Relaxed structures: Ta2VRu5

One point defect at a time was put into Ta2VRu5: V vacancy; Ta-on-V antisite. The perfect cell has 32 atoms. Its lattice was held, and the atoms relaxed.

A neutral V vacancy in Ta2VRu5 (Pbam), 32-atom cell, relaxed in r2SCAN:
{"group": "C2/m", "cell": {"a": 10.687, "b": 8.451, "c": 10.338, "beta": 90.0}, "sites": [["Ru", "2c", 0, 0, 0.5], ["Ru", "2d", 0, 0.5, 0.5], ["Ru", "4i", 0.0582, 0, 0.7694], ["Ru", "4i", 0.0626, 0.5, 0.769], ["Ru", "4i", 0.1871, 0.5, 0.2605], ["Ru", "4i", 0.1885, 0, 0.2686], ["Ru", "4i", 0.2477, 0.5, 0.9968], ["Ru", "8j", 0.0831, 0.2411, 0.1061], ["Ru", "8j", 0.1668, 0.2516, 0.6061], ["Ta", "8j", 0.0733, 0.2505, 0.3569], ["Ta", "8j", 0.1744, 0.2448, 0.8621], ["V", "2b", 0, 0.5, 0], ["V", "4i", 0.2489, 0, 0.503]]}

A neutral V vacancy in Ta2VRu5 (Pbam), 32-atom cell, relaxed in PBEsol:
{"group": "C2/m", "cell": {"a": 10.652, "b": 8.383, "c": 10.301, "beta": 90.0}, "sites": [["Ru", "2c", 0, 0, 0.5], ["Ru", "2d", 0, 0.5, 0.5], ["Ru", "4i", 0.0561, 0, 0.7685], ["Ru", "4i", 0.0606, 0.5, 0.768], ["Ru", "4i", 0.189, 0.5, 0.259], ["Ru", "4i", 0.1906, 0, 0.2678], ["Ru", "4i", 0.2484, 0.5, 0.9968], ["Ru", "8j", 0.0834, 0.2402, 0.1058], ["Ru", "8j", 0.1664, 0.2521, 0.6061], ["Ta", "8j", 0.074, 0.2507, 0.357], ["Ta", "8j", 0.1739, 0.2451, 0.8621], ["V", "2b", 0, 0.5, 0], ["V", "4i", 0.2485, 0, 0.504]]}

A neutral Ta-on-V antisite in Ta2VRu5 (Pbam), 32-atom cell, relaxed in r2SCAN:
{"group": "C2/m", "cell": {"a": 10.687, "b": 8.451, "c": 10.338, "beta": 90.0}, "sites": [["Ru", "2c", 0, 0, 0.5], ["Ru", "2d", 0, 0.5, 0.5], ["Ru", "4i", 0.0605, 0.5, 0.7672], ["Ru", "4i", 0.0618, 0, 0.7616], ["Ru", "4i", 0.1895, 0.5, 0.2705], ["Ru", "4i", 0.1897, 0, 0.268], ["Ru", "4i", 0.2468, 0.5, 0.9995], ["Ru", "8j", 0.0862, 0.2562, 0.1074], ["Ru", "8j", 0.1652, 0.2506, 0.6048], ["Ta", "2a", 0, 0, 0], ["Ta", "8j", 0.076, 0.2496, 0.3597], ["Ta", "8j", 0.174, 0.251, 0.8574], ["V", "2b", 0, 0.5, 0], ["V", "4i", 0.2496, 0.5, 0.5004]]}

A neutral Ta-on-V antisite in Ta2VRu5 (Pbam), 32-atom cell, relaxed in PBEsol:
{"group": "C2/m", "cell": {"a": 10.652, "b": 8.383, "c": 10.301, "beta": 90.0}, "sites": [["Ru", "2c", 0, 0, 0.5], ["Ru", "2d", 0, 0.5, 0.5], ["Ru", "4i", 0.0577, 0.5, 0.7657], ["Ru", "4i", 0.0589, 0, 0.76], ["Ru", "4i", 0.1924, 0.5, 0.2692], ["Ru", "4i", 0.1927, 0, 0.2665], ["Ru", "4i", 0.2465, 0.5, 0.9997], ["Ru", "8j", 0.0868, 0.2564, 0.1075], ["Ru", "8j", 0.1646, 0.2505, 0.6049], ["Ta", "2a", 0, 0, 0], ["Ta", "8j", 0.0768, 0.2495, 0.3597], ["Ta", "8j", 0.1732, 0.251, 0.8574], ["V", "2b", 0, 0.5, 0], ["V", "4i", 0.2496, 0.5, 0.5006]]}
